Relaxed structures: Fm-3m LiBr(110) on P3221 SiO2(10-10)

4 cells of LiBr(110) on 3 of SiO2(10-10), with [001] along [0001]; the film is strained by −1.1% and −5.0% in the plane and +2.0% along its normal. The learned potential PET-MAD placed the film on the substrate, for up to three pairs of terminations. DFT then relaxed up to 6 Å on each side of the interface, with the rest of the substrate held and the rest of the film rigid, and the same atoms of each slab alone.

The interface (40 Br, 40 Li, 90 O and 45 Si atoms), relaxed in r2SCAN+rVV10:
215
Lattice="0 5.3827 0 -14.622 0 0 0 0 53.76" pbc="T T F"
O -13.638 3.945 7.011
O -8.764 3.945 7.011
O -3.89 3.945 7.011
O -11.87 0.761 7.25
O -6.996 0.761 7.25
O -2.122 0.761 7.25
Si -13.154 5.165 7.8
Si -8.28 5.165 7.8
Si -3.406 5.165 7.8
Si -10.784 1.584 8.018
Si -5.91 1.584 8.018
Si -1.036 1.584 8.018
O -14.216 1.032 8.107
O -9.342 1.032 8.107
O -4.468 1.032 8.107
O -11.064 2.802 8.963
O -6.19 2.802 8.963
O -1.316 2.802 8.963
O -12.652 4.863 9.365
O -7.778 4.863 9.365
O -2.904 4.863 9.365
Si -11.986 3.586 10.06
Si -7.112 3.586 10.06
Si -2.238 3.586 10.06
O -12.996 2.469 10.635
O -8.122 2.469 10.635
O -3.248 2.469 10.635
O -11.05 4.16 11.246
O -6.176 4.16 11.246
O -1.302 4.16 11.246
O -10.09 1.18 11.769
O -5.216 1.18 11.769
O -0.342 1.18 11.769
Si -13.493 1.802 12.014
Si -8.619 1.802 12.014
Si -3.745 1.802 12.014
Si -11.053 0 12.315
Si -6.179 0 12.315
Si -1.305 0 12.315
O -12.53 0.604 12.541
O -7.656 0.604 12.541
O -2.782 0.604 12.541
O -13.515 2.984 13.109
O -8.641 2.984 13.109
O -3.767 2.984 13.109
O -10.51 4.779 13.707
O -5.636 4.779 13.707
O -0.762 4.779 13.707
Si -14.449 3.588 14.276
Si -9.575 3.588 14.276
Si -4.701 3.588 14.276
O -10.51 2.398 14.844
O -5.636 2.398 14.844
O -0.762 2.398 14.844
O -13.515 4.193 15.442
O -8.641 4.193 15.442
O -3.767 4.193 15.442
O -12.53 1.19 16.01
O -7.656 1.19 16.01
O -2.782 1.19 16.01
Si -11.053 1.794 16.236
Si -6.179 1.794 16.236
Si -1.305 1.794 16.236
Si -13.49 0 16.536
Si -8.616 0 16.536
Si -3.742 0 16.536
O -10.093 0.604 16.762
O -5.219 0.604 16.762
O -0.345 0.604 16.762
O -11.078 2.984 17.33
O -6.204 2.984 17.33
O -1.33 2.984 17.33
O -12.947 4.779 17.928
O -8.073 4.779 17.928
O -3.199 4.779 17.928
Si -12.012 3.588 18.497
Si -7.138 3.588 18.497
Si -2.264 3.588 18.497
O -12.947 2.398 19.065
O -8.073 2.398 19.065
O -3.199 2.398 19.065
O -11.078 4.193 19.663
O -6.204 4.193 19.663
O -1.33 4.193 19.663
O -10.093 1.19 20.231
O -5.219 1.19 20.231
O -0.345 1.19 20.231
Si -13.49 1.794 20.457
Si -8.616 1.794 20.457
Si -3.742 1.794 20.457
Si -11.053 0 20.757
Si -6.179 0 20.757
Si -1.305 0 20.757
O -12.53 0.604 20.983
O -7.656 0.604 20.983
O -2.782 0.604 20.983
O -13.515 2.984 21.551
O -8.641 2.984 21.551
O -3.767 2.984 21.551
O -10.515 4.76 22.145
O -5.656 4.767 22.151
O -0.747 4.801 22.15
Si -14.448 3.595 22.707
Si -4.726 3.567 22.696
Si -9.542 3.616 22.753
O -5.632 2.321 23.198
O -0.802 2.42 23.228
O -10.431 2.471 23.478
O -8.575 4.309 23.844
O -13.49 4.139 23.876
O -3.837 4.162 23.899
O -2.786 1.132 24.339
O -12.415 1.06 24.471
O -7.595 1.25 24.581
Si -1.319 1.755 24.594
Si -6.117 1.865 24.663
Si -11.011 1.781 24.827
Si -8.533 0.012 25.047
Si -13.488 5.344 24.962
Si -3.736 5.373 24.957
O -0.355 0.56 25.055
O -5.159 0.701 25.297
O -9.987 0.638 25.35
O -5.986 3.184 25.607
O -1.418 2.904 25.73
O -11.235 2.899 25.991
O -3.15 4.75 26.335
O -7.976 4.649 26.369
O -13.152 4.659 26.391
Si -2.514 3.332 26.833
Si -12.555 3.219 26.914
Si -6.922 3.559 26.921
O -13.513 2.02 27.105
O -3.454 2.182 27.335
Li -5.296 1.588 27.413
O -7.188 2.174 27.601
Li -13.557 0.552 28.096
Li -2.891 0.799 28.399
Br -5.466 4.643 28.399
Br -1.317 4.134 28.632
Br -12.021 4.042 28.984
Li -8.241 1.683 29.085
Br -8.684 4.345 29.401
Br -14.061 1.255 30.846
Br -3.108 1.323 30.867
Br -6.683 1.549 31.142
Br -10.4 1.48 31.162
Li -13.88 3.872 31.152
Li -3.086 3.973 31.246
Li -6.921 4.245 31.158
Li -10.238 4.139 31.295
Li -1.184 1.306 32.84
Li -12.181 1.376 32.94
Br -1.213 4.01 32.912
Li -4.94 1.417 33.013
Li -8.572 1.464 32.959
Br -12.223 4.085 33.03
Br -4.872 4.12 32.987
Br -8.527 4.145 33.169
Br -14.026 1.399 34.984
Br -10.37 1.399 34.984
Br -6.715 1.399 34.984
Br -3.059 1.399 34.984
Li -14.026 4.09 34.984
Li -10.37 4.09 34.984
Li -6.715 4.09 34.984
Li -3.059 4.09 34.984
Li -12.198 1.399 36.947
Li -8.543 1.399 36.947
Li -4.887 1.399 36.947
Li -1.232 1.399 36.947
Br -12.198 4.09 36.947
Br -8.543 4.09 36.947
Br -4.887 4.09 36.947
Br -1.232 4.09 36.947
Br -14.026 1.399 38.91
Br -10.37 1.399 38.91
Br -6.715 1.399 38.91
Br -3.059 1.399 38.91
Li -14.026 4.09 38.91
Li -10.37 4.09 38.91
Li -6.715 4.09 38.91
Li -3.059 4.09 38.91
Li -12.198 1.399 40.872
Li -8.543 1.399 40.872
Li -4.887 1.399 40.872
Li -1.232 1.399 40.872
Br -12.198 4.09 40.872
Br -8.543 4.09 40.872
Br -4.887 4.09 40.872
Br -1.232 4.09 40.872
Li -14.025 4.097 42.742
Li -10.369 4.097 42.742
Li -6.714 4.097 42.742
Li -3.058 4.097 42.742
Br -14.025 1.401 42.829
Br -10.37 1.401 42.829
Br -6.714 1.401 42.829
Br -3.059 1.401 42.829
Br -12.196 4.091 44.721
Br -8.54 4.091 44.721
Br -4.885 4.091 44.721
Br -1.229 4.091 44.721
Li -12.188 1.403 44.929
Li -8.533 1.403 44.929
Li -4.877 1.403 44.929
Li -1.222 1.403 44.929
Li -14.024 4.089 46.422
Li -10.368 4.089 46.422
Li -6.713 4.089 46.422
Li -3.057 4.089 46.422
Br -14.019 1.39 46.779
Br -10.363 1.39 46.779
Br -6.708 1.39 46.779
Br -3.052 1.39 46.779

The strained slab of Fm-3m LiBr(110) alone (40 Br and 40 Li atoms), relaxed in r2SCAN+rVV10:
80
Lattice="0 5.3827 0 -14.622 0 0 0 0 33.6" pbc="T T F"
Br -2.97 2.993 7.012
Li -2.995 0.33 7.375
Br -11.783 0.302 8.896
Br -4.935 0.305 8.939
Br -1.021 0.302 8.902
Li -1.275 3 8.973
Li -4.634 2.99 9.071
Li -11.866 3.011 9.252
Li -13.725 0.309 10.734
Br -13.842 2.99 10.817
Li -2.831 0.301 10.863
Br -6.529 2.993 10.902
Br -2.872 2.991 10.945
Li -10.304 0.313 10.991
Br -10.103 2.995 10.957
Li -6.394 0.313 11.062
Br -8.338 0.302 12.83
Br -1.014 0.3 12.815
Li -11.951 2.997 12.821
Li -8.307 2.998 12.824
Li -4.758 2.999 12.838
Br -12.025 0.301 12.863
Br -4.652 0.302 12.889
Li -1.011 2.996 12.891
Li -13.818 0.302 14.794
Li -10.162 0.302 14.794
Li -6.507 0.302 14.794
Li -2.851 0.302 14.794
Br -13.818 2.994 14.794
Br -10.162 2.994 14.794
Br -6.507 2.994 14.794
Br -2.851 2.994 14.794
Br -11.99 0.302 16.756
Br -8.334 0.302 16.756
Br -4.679 0.302 16.756
Br -1.023 0.302 16.756
Li -11.99 2.994 16.756
Li -8.334 2.994 16.756
Li -4.679 2.994 16.756
Li -1.023 2.994 16.756
Li -13.818 0.302 18.719
Li -10.162 0.302 18.719
Li -6.507 0.302 18.719
Li -2.851 0.302 18.719
Br -13.818 2.994 18.719
Br -10.162 2.994 18.719
Br -6.507 2.994 18.719
Br -2.851 2.994 18.719
Br -11.99 0.302 20.682
Br -8.334 0.302 20.682
Br -4.679 0.302 20.682
Br -1.023 0.302 20.682
Li -11.99 2.994 20.682
Li -8.334 2.994 20.682
Li -4.679 2.994 20.682
Li -1.023 2.994 20.682
Li -13.817 0.309 22.551
Li -10.161 0.309 22.551
Li -6.506 0.309 22.551
Li -2.85 0.309 22.551
Br -13.817 2.996 22.638
Br -10.162 2.996 22.638
Br -6.506 2.996 22.638
Br -2.851 2.996 22.638
Br -11.988 0.303 24.531
Br -8.332 0.303 24.531
Br -4.677 0.303 24.531
Br -1.021 0.303 24.531
Li -11.98 2.997 24.738
Li -8.325 2.997 24.738
Li -4.669 2.997 24.738
Li -1.014 2.997 24.738
Li -13.816 0.3 26.232
Li -10.16 0.3 26.232
Li -6.505 0.3 26.232
Li -2.849 0.3 26.232
Br -13.811 2.985 26.588
Br -10.155 2.985 26.588
Br -6.5 2.985 26.588
Br -2.844 2.985 26.588

The interface (40 Br, 40 Li, 90 O and 45 Si atoms), relaxed in r2SCAN+rVV10:
215
Lattice="0 5.3827 0 -14.622 0 0 0 0 56" pbc="T T F"
O -10.149 4.505 7.512
O -5.275 4.505 7.512
O -0.401 4.505 7.512
Si -9.779 3.753 8.763
Si -4.905 3.753 8.763
Si -0.031 3.753 8.763
O -10.487 2.419 9.305
O -5.613 2.419 9.305
O -0.739 2.419 9.305
O -13.547 4.196 9.859
O -8.673 4.196 9.859
O -3.799 4.196 9.859
O -12.494 1.178 10.449
O -7.62 1.178 10.449
O -2.746 1.178 10.449
Si -11.027 1.794 10.695
Si -6.153 1.794 10.695
Si -1.279 1.794 10.695
Si -13.462 5.38 10.971
Si -8.588 5.38 10.971
Si -3.714 5.38 10.971
O -10.067 0.599 11.201
O -5.193 0.599 11.201
O -0.319 0.599 11.201
O -11.06 2.972 11.797
O -6.186 2.972 11.797
O -1.312 2.972 11.797
O -12.926 4.76 12.354
O -8.052 4.76 12.354
O -3.178 4.76 12.354
Si -12.003 3.579 12.958
Si -7.129 3.579 12.958
Si -2.255 3.579 12.958
O -12.946 2.396 13.522
O -8.072 2.396 13.522
O -3.198 2.396 13.522
O -11.078 4.193 14.122
O -6.204 4.193 14.122
O -1.33 4.193 14.122
O -10.093 1.19 14.691
O -5.219 1.19 14.691
O -0.345 1.19 14.691
Si -13.49 1.794 14.917
Si -8.616 1.794 14.917
Si -3.742 1.794 14.917
Si -11.053 0 15.217
Si -6.179 0 15.217
Si -1.305 0 15.217
O -12.53 0.604 15.443
O -7.656 0.604 15.443
O -2.782 0.604 15.443
O -13.515 2.984 16.011
O -8.641 2.984 16.011
O -3.767 2.984 16.011
O -10.51 4.779 16.609
O -5.636 4.779 16.609
O -0.762 4.779 16.609
Si -14.449 3.588 17.177
Si -9.575 3.588 17.177
Si -4.701 3.588 17.177
O -10.51 2.398 17.745
O -5.636 2.398 17.745
O -0.762 2.398 17.745
O -13.515 4.193 18.343
O -8.641 4.193 18.343
O -3.767 4.193 18.343
O -12.53 1.19 18.912
O -7.656 1.19 18.912
O -2.782 1.19 18.912
Si -11.053 1.794 19.138
Si -6.179 1.794 19.138
Si -1.305 1.794 19.138
Si -13.49 0 19.438
Si -8.616 0 19.438
Si -3.742 0 19.438
O -10.093 0.604 19.664
O -5.219 0.604 19.664
O -0.345 0.604 19.664
O -11.078 2.984 20.232
O -6.204 2.984 20.232
O -1.33 2.984 20.232
O -12.947 4.779 20.83
O -8.073 4.779 20.83
O -3.199 4.779 20.83
Si -12.012 3.588 21.398
Si -7.138 3.588 21.398
Si -2.264 3.588 21.398
O -12.947 2.398 21.966
O -8.073 2.398 21.966
O -3.199 2.398 21.966
O -11.078 4.193 22.564
O -6.204 4.193 22.564
O -1.33 4.193 22.564
O -10.093 1.19 23.133
O -5.219 1.19 23.133
O -0.345 1.19 23.133
Si -13.49 1.794 23.359
Si -8.616 1.794 23.359
Si -3.742 1.794 23.359
Si -6.175 0.005 23.645
Si -11.045 0.003 23.657
Si -1.298 5.382 23.661
O -12.526 0.601 23.872
O -7.653 0.598 23.884
O -2.781 0.598 23.874
O -13.598 2.922 24.525
O -3.777 2.93 24.5
O -8.632 2.968 24.47
O -10.443 4.82 25.029
O -5.544 4.8 24.999
O -0.758 4.79 25.059
Si -4.795 3.514 25.596
Si -9.557 3.61 25.63
Si -14.533 3.555 25.687
O -5.898 2.445 26.063
O -10.567 2.506 26.192
O -0.961 2.484 26.296
O -8.542 4.231 26.764
O -3.839 3.938 26.885
O -13.585 4.163 26.871
O -12.689 1.303 27.13
O -3.002 1.076 27.342
O -5.593 0.296 27.472
O -7.894 1.388 27.463
Si -6.308 1.764 27.487
Si -11.182 1.852 27.553
Si -13.592 0.135 27.744
Si -8.811 0.095 27.749
O -10.351 0.439 27.737
Si -1.518 1.806 27.672
Si -4.062 5.315 27.699
O -0.486 0.589 27.995
O -5.725 2.561 28.717
Li -3.77 2.704 28.714
O -11.099 2.728 28.829
O -1.849 2.779 28.866
Br -12.73 5.187 29.817
Br -8.375 4.889 29.91
Br -4.081 5.002 29.943
Li -6.33 3.43 30.117
Li -11.663 2.909 30.447
Li -1.283 3.061 30.589
Br -1.111 0.349 31.201
Br -10.168 2.932 32.641
Br -6.507 3.006 32.649
Br -13.749 2.98 32.752
Li -14.015 0.296 32.897
Li -10.189 0.257 32.946
Br -2.902 3.009 32.879
Li -2.679 0.35 33.02
Li -6.461 0.362 32.996
Li -12.026 2.971 34.645
Li -8.362 2.986 34.645
Li -1.003 2.993 34.631
Br -11.976 0.28 34.713
Br -8.335 0.29 34.682
Li -4.627 3.009 34.716
Br -4.696 0.311 34.752
Br -1 0.298 34.916
Li -13.81 0.296 36.719
Li -10.155 0.296 36.719
Li -6.499 0.296 36.719
Li -2.844 0.296 36.719
Br -13.81 2.987 36.719
Br -10.155 2.987 36.719
Br -6.499 2.987 36.719
Br -2.844 2.987 36.719
Br -11.983 0.296 38.682
Br -8.327 0.296 38.682
Br -4.672 0.296 38.682
Br -1.016 0.296 38.682
Li -11.983 2.987 38.682
Li -8.327 2.987 38.682
Li -4.672 2.987 38.682
Li -1.016 2.987 38.682
Li -13.81 0.296 40.645
Li -10.155 0.296 40.645
Li -6.499 0.296 40.645
Li -2.844 0.296 40.645
Br -13.81 2.987 40.645
Br -10.155 2.987 40.645
Br -6.499 2.987 40.645
Br -2.844 2.987 40.645
Br -11.983 0.296 42.607
Br -8.327 0.296 42.607
Br -4.672 0.296 42.607
Br -1.016 0.296 42.607
Li -11.983 2.987 42.607
Li -8.327 2.987 42.607
Li -4.672 2.987 42.607
Li -1.016 2.987 42.607
Li -13.809 0.302 44.477
Li -10.154 0.302 44.477
Li -6.499 0.302 44.477
Li -2.843 0.302 44.477
Br -13.81 2.989 44.563
Br -10.154 2.989 44.563
Br -6.499 2.989 44.563
Br -2.843 2.989 44.563
Br -11.98 0.296 46.456
Br -8.325 0.296 46.456
Br -4.669 0.296 46.456
Br -1.014 0.296 46.456
Li -11.973 2.991 46.664
Li -8.317 2.991 46.664
Li -4.662 2.991 46.664
Li -1.006 2.991 46.664
Li -13.809 0.294 48.157
Li -10.153 0.294 48.157
Li -6.497 0.294 48.157
Li -2.842 0.294 48.157
Br -13.803 2.978 48.514
Br -10.148 2.978 48.514
Br -6.492 2.978 48.514
Br -2.837 2.978 48.514
